Computed properties of LaMoSbO6 (P312)

This crystal was derived from LaRuSbO6 (P312; itself a constructed crystal) by replacing Ru by Mo.

We optimised the atoms and lattice with plane-wave PBEsol in VASP, keeping the symmetry. We then ran the hybrid HSE06 (VASP) on the result. For comparison we relaxed it with the machine-learned potential CHGNet 0.3.0.

Computing times, on virtual CPUs of a shared Intel Xeon server
Method | k-points | One run
PBEsol (VASP) | 8×8×7 | not given
PBE0 (VASP) | 3×3×3 | not given
HSE06 (VASP) | 8×8×6 | not given
CHGNet 0.3.0 | n/a | under 1 s on 1 CPU
PBEsol+DMFT (w2dynamics) | 8×8×8 | 11 min on 8 CPUs
One run is the wall time to compute the 9-atom cell from scratch, at fixed geometry with those k-points, plus any analysis of its bands, orbitals and charges, which differs between methods. HSE06 (VASP) takes its exact exchange from every second k-point along each axis. Semilocal runs correct the energies, forces and stresses of PBE0 (VASP) for a coarse k-mesh, and a single run's time leaves them out. DMFT's k-points and times are for primitive cells, which can have fewer atoms, and one run covers its bands and all the iterations of its loop.

Spin-orbit coupling is left out of the properties listed below, though the crystal holds Sb.

The crystal is trigonal (P312). Its primitive cell in fractional coordinates:
a, b, c = 5.459, 5.459, 4.993 Å; α, β, γ = 90°, 90°, 120°
O 0.0297 0.3746 0.2853
O 0.6254 0.6552 0.2853
O 0.3448 0.9703 0.2853
O 0.6254 0.9703 0.7147
O 0.3448 0.3746 0.7147
O 0.0297 0.6552 0.7147
Mo 0.3333 0.6667 0.5
Sb 0.6667 0.3333 0.5
La 0 0 0

Property | Method and value
Band gap (eV) | PBEsol gives 0.99, HSE06 gives 1.49
Formation energy (eV/atom) | PBEsol gives −2.288
Volume per atom (Å³) | PBEsol gives 14.32, CHGNet 0.3.0 gives 14.56
Bulk modulus (GPa) | PBEsol gives 120
Shear modulus (GPa) | PBEsol gives 44
Debye temperature from elasticity (K) | PBEsol gives 380

In PBEsol the gap is indirect; the valence edge is mainly O p and Mo d; the conduction edge is mainly Mo d. PBE0 typically makes a semiconductor's gap 0.5 eV too wide. The hybrid PBE0 in the program VASP disagrees on the band gap, giving 2.40 eV. Dynamical mean-field theory (PBEsol+DMFT in w2dynamics; U = 3.7 eV and J = 0.53 eV on Mo d; a static U of 8 eV on O p and 2 eV on Sb p; no 4f states) describes the paramagnet at 600 K. Such results depend on U and J, and a gap is typically 0.6 eV off. The paramagnet is an insulator, whose states are 40% Mo d just below the gap and 73% just above. It has a gap of about 0.9 eV and no large unscreened d moment.

At 0 K, PBEsol finds no imaginary vibration at the zone centre, though CHGNet 0.3.0 finds it unstable, with imaginary vibration at the zone centre (down to 174i cm⁻¹).